Relaxed crystal structures

La2Se3 (Pnma), relaxed in r2SCAN+rVV10:
{"group": "Pnma", "cell": {"a": 7.914, "b": 4.294, "c": 16.474}, "sites": [["La", "4c", 0.1404, 0.25, 0.2046], ["La", "4c", 0.7656, 0.25, 0.5435], ["Se", "4c", 0.0074, 0.25, 0.3903], ["Se", "4c", 0.1489, 0.25, 0.7801], ["Se", "4c", 0.8733, 0.25, 0.9327]]}

La2Se3 (I-42d), relaxed in r2SCAN+rVV10:
{"group": "I-42d", "cell": {"a": 9.06, "c": 27.128}, "sites": [["La", "8c", 0, 0, 0.3341], ["La", "8d", 0.8802, 0.25, 0.125], ["La", "16e", 0.8635, 0.2581, 0.4607], ["Se", "16e", 0.073, 0.8195, 0.8958], ["Se", "16e", 0.0796, 0.828, 0.2339], ["Se", "16e", 0.0721, 0.825, 0.5669]]}

La3Ga2Se7 (P3), relaxed in r2SCAN+rVV10:
{"group": "P3", "cell": {"a": 10.623, "c": 6.427}, "sites": [["La", "3d", 0.1454, 0.3758, 0], ["La", "3d", 0.8537, 0.6242, 0.499], ["Ga", "1a", 0, 0, 0.1174], ["Ga", "1a", 0, 0, 0.4821], ["Ga", "1b", "1/3", "2/3", 0.4136], ["Ga", "1c", "2/3", "1/3", 0.9121], ["Se", "1b", "1/3", "2/3", 0.7839], ["Se", "1c", "2/3", "1/3", 0.2824], ["Se", "3d", 0.0937, 0.575, 0.2678], ["Se", "3d", 0.906, 0.4265, 0.7659], ["Se", "3d", 0.1021, 0.2582, 0.5475], ["Se", "3d", 0.8996, 0.7449, 0.0202]]}

La3Ga2Se7 (P21), relaxed in r2SCAN+rVV10:
{"group": "P2_1", "cell": {"a": 10.622, "b": 6.428, "c": 18.4, "beta": 90}, "sites": [["La", "2a", 0.554, 0.0002, 0.8224], ["La", "2a", 0.2083, -0.001, 0.5623], ["La", "2a", 0.9901, 0, 0.865], ["La", "2a", 0.9482, 0.4989, 0.6765], ["La", "2a", 0.2923, 0.5006, 0.9381], ["La", "2a", 0.5119, 0.4992, 0.6351], ["Ga", "2a", 0.2509, 0.1173, 0.75], ["Ga", "2a", 0.2508, 0.482, 0.75], ["Ga", "2a", 0.7506, 0.4136, 0.9161], ["Ga", "2a", 0.7505, 0.9124, 0.5828], ["Se", "2a", 0.7504, 0.7839, 0.9167], ["Se", "2a", 0.7504, 0.2827, 0.5833], ["Se", "2a", 0.7788, 0.2681, 0.7963], ["Se", "2a", 0.0564, 0.2669, 0.4635], ["Se", "2a", 0.9159, 0.2676, 0.99], ["Se", "2a", 0.7242, 0.7659, 0.7025], ["Se", "2a", 0.4429, 0.7672, 0.0378], ["Se", "2a", 0.5839, 0.7664, 0.5097], ["Se", "2a", 0.4579, 0.5477, 0.801], ["Se", "2a", 0.224, 0.547, 0.6208], ["Se", "2a", 0.0706, 0.5475, 0.8279], ["Se", "2a", 0.0459, 0.0201, 0.6998], ["Se", "2a", 0.2781, 0.0206, 0.8776], ["Se", "2a", 0.4286, 0.0205, 0.6725]]}

La9GaSe11 (C2), relaxed in r2SCAN+rVV10:
{"group": "I2", "cell": {"a": 9.075, "b": 9.078, "c": 27.218, "beta": 89.75}, "sites": [["La", "4c", 0.7504, 0.0081, 0.6258], ["La", "4c", 0.752, 0, 0.9567], ["La", "4c", 0.7467, -0.0007, 0.2912], ["La", "4c", 0.6259, 0.2497, 0.7477], ["La", "2a", 0, 0.3788, 0], ["La", "2b", 0, 0.1295, 0.5], ["La", "4c", 0.624, 0.2487, 0.0833], ["La", "4c", 0.8788, 0.7522, 0.0836], ["La", "4c", 0.0043, 0.121, 0.1662], ["La", "4c", 0.4899, 0.8739, 0.1668], ["Ga", "4c", 0.8298, 0.8282, 0.8597], ["Se", "4c", 0.8259, 0.8284, 0.5247], ["Se", "4c", 0.824, 0.824, 0.1917], ["Se", "4c", 0.6737, 0.1747, 0.5259], ["Se", "4c", 0.6738, 0.1746, 0.8589], ["Se", "4c", 0.6762, 0.1757, 0.1913], ["Se", "4c", 0.5756, 0.9237, 0.7246], ["Se", "4c", 0.5763, 0.9246, 0.3923], ["Se", "4c", 0.5744, 0.9256, 0.0579], ["Se", "4c", 0.9314, 0.0724, 0.7253], ["Se", "4c", 0.9227, 0.072, 0.3925], ["Se", "4c", 0.9213, 0.0804, 0.057]]}

La2Se3 (Pnma), relaxed in r2SCAN+rVV10:
{"group": "Pnma", "cell": {"a": 11.632, "b": 4.265, "c": 11.305}, "sites": [["La", "4c", 0.0091, 0.25, 0.1862], ["La", "4c", 0.1917, 0.25, 0.5059], ["Se", "4c", 0.1213, 0.25, 0.9439], ["Se", "4c", 0.2709, 0.25, 0.2016], ["Se", "4c", 0.4526, 0.25, 0.8738]]}

Ga7Se10 (R32), relaxed in r2SCAN:
{"group": "R32", "cell": {"a": 13.477, "c": 16.822}, "sites": [["Ga", "6c", 0, 0, 0.0735], ["Ga", "18f", 0.8836, 0.0766, 0.7275], ["Ga", "18f", 0.326, 0.25, 0.9168], ["Se", "6c", 0, 0, 0.33], ["Se", "18f", 0.3645, 0.2322, 0.0575], ["Se", "18f", 0.8704, 0.8105, 0.8678], ["Se", "9d", 0.4188, 0, 0], ["Se", "9e", 0.8199, 0, 0.5]]}

Ga7Se10 (C2), relaxed in r2SCAN+rVV10:
{"group": "C2", "cell": {"a": 16.094, "b": 5.587, "c": 18.985, "beta": 98.36}, "sites": [["Ga", "4c", 0.0658, 0.27, 0.0477], ["Ga", "4c", 0.2396, 0.2608, 0.9275], ["Ga", "4c", 0.3808, 0.2594, 0.7887], ["Ga", "4c", 0.522, 0.2603, 0.6433], ["Ga", "4c", 0.6622, 0.2621, 0.4972], ["Ga", "4c", 0.8039, 0.2609, 0.3526], ["Ga", "4c", 0.9466, 0.2587, 0.2086], ["Se", "4c", 0.1393, 0.5176, 0.8662], ["Se", "4c", 0.2848, 0.5136, 0.7219], ["Se", "4c", 0.4293, 0.5177, 0.5739], ["Se", "4c", 0.1599, -0.0098, -0.0072], ["Se", "4c", 0.3238, -0.0199, 0.8684], ["Se", "4c", 0.4483, -0.0148, 0.7131], ["Se", "4c", 0.5907, -0.014, 0.5691], ["Se", "4c", 0.7321, -0.0142, 0.4243], ["Se", "4c", 0.8719, -0.0149, 0.2784], ["Se", "4c", 0.0144, -0.0137, 0.1349]]}

Ga7Se10 (I-4), relaxed in r2SCAN+rVV10:
{"group": "I-4", "cell": {"a": 12.46, "c": 10.924}, "sites": [["Ga", "2a", 0, 0, 0], ["Ga", "2c", 0, 0.5, 0.25], ["Ga", "8g", 0.599, 0.2032, 0.0094], ["Ga", "8g", 0.0988, 0.2015, 0.2396], ["Ga", "8g", 0.2058, 0.8979, 0.2584], ["Se", "8g", 0.1573, 0.0472, 0.1194], ["Se", "8g", 0.4506, 0.1452, 0.1256], ["Se", "8g", 0.7605, 0.2585, 0.1245], ["Se", "8g", 0.0474, 0.3312, 0.092], ["Se", "8g", 0.3554, 0.4538, 0.1209]]}
